Relaxed structures: Pm-3m VRh3(111) on R-3m Sr3P2O8(0001)

1 cell of VRh3(111) on 1 of Sr3P2O8(0001), with [1-10] along [1-210]; the film is strained by +0.6% and +0.6% in the plane and −0.2% along its normal. The learned potential PET-MAD placed the film on the substrate, for up to three pairs of terminations. DFT then relaxed up to 6 Å on each side of the interface, with the rest of the substrate held and the rest of the film rigid, and the same atoms of each slab alone.

The interface (24 O, 6 P, 18 Rh, 9 Sr and 6 V atoms), relaxed in r2SCAN+rVV10:
63
Lattice="5.3633 0 0 -2.6816 4.6447 0 0 0 44.8" pbc="T T F"
Sr -2.68 4.644 6.838
O 2.671 0.104 7.2
O 1.434 2.281 7.209
O 3.938 2.265 7.212
P 2.681 1.547 7.744
O 2.68 4.639 9.145
Sr 0.002 3.102 9.15
O 2.679 1.536 9.286
P 2.681 4.644 10.678
O 0.002 1.458 11.185
O -1.422 3.913 11.189
O 1.417 3.918 11.189
Sr 2.682 1.548 11.712
Sr 0 3.096 13.264
O 1.258 0.726 13.804
O 4.105 0.726 13.804
O 2.682 3.192 13.804
P 0 0 14.33
O 0 3.096 15.698
Sr 2.682 1.548 15.778
O 0 0 15.859
P 0 3.096 17.227
O -1.258 2.37 17.753
O 1.258 2.37 17.753
O 0 4.549 17.753
Sr 0 0 18.293
Sr 2.682 1.548 19.845
O 0.008 1.637 20.32
O -1.251 3.833 20.264
O 1.274 3.825 20.44
P -0.023 3.091 20.846
Sr 0.194 0.028 22.399
O -0.2 3.059 22.356
O 2.349 1.439 22.466
P 2.773 1.581 23.949
O 4.099 0.861 24.207
O 2.862 3.066 24.32
Sr 0.134 3.124 24.684
O 1.677 0.923 24.864
V 1.638 0.891 27.11
Rh 4.36 0.885 27.192
Rh 3.015 3.27 27.173
Rh 0.4 3.258 27.369
Rh 2.943 1.659 29.264
Rh -1.083 3.997 29.345
V 1.739 4.05 29.283
Rh 0.273 1.642 29.366
Rh 0.313 0.122 31.522
Rh 2.996 0.127 31.478
V -1.042 2.441 31.547
Rh 1.653 2.446 31.486
V 1.656 0.9 33.602
Rh 4.331 0.903 33.66
Rh 0.306 3.218 33.66
Rh 2.994 3.218 33.66
Rh 0.311 1.666 35.817
Rh 2.982 1.673 35.819
Rh -1.029 4.002 35.818
V 1.64 3.995 35.95
V -1.024 2.444 37.807
Rh 0.284 0.103 37.964
Rh 3.014 0.123 37.966
Rh 1.636 2.478 37.963

The strained slab of Pm-3m VRh3(111) alone (18 Rh and 6 V atoms), relaxed in r2SCAN+rVV10:
24
Lattice="5.3633 0 0 -2.6816 4.6447 0 0 0 24" pbc="T T F"
Rh 4.345 0.875 6.617
Rh 2.937 3.211 6.617
Rh 0.301 3.266 6.616
V 1.649 0.89 6.777
V 1.629 4.001 8.601
Rh 0.296 1.686 8.766
Rh 2.978 1.666 8.758
Rh -1.06 3.999 8.759
Rh 0.298 0.127 10.92
Rh 2.984 0.118 10.915
Rh 1.646 2.447 10.918
V -1.036 2.442 10.994
V 1.645 0.9 13.023
Rh 4.32 0.903 13.08
Rh 0.295 3.219 13.08
Rh 2.984 3.218 13.08
Rh 0.301 1.666 15.238
Rh 2.971 1.673 15.24
Rh -1.04 4.002 15.239
V 1.629 3.995 15.37
V -1.035 2.445 17.228
Rh 0.274 0.103 17.385
Rh 3.003 0.123 17.387
Rh 1.625 2.479 17.384
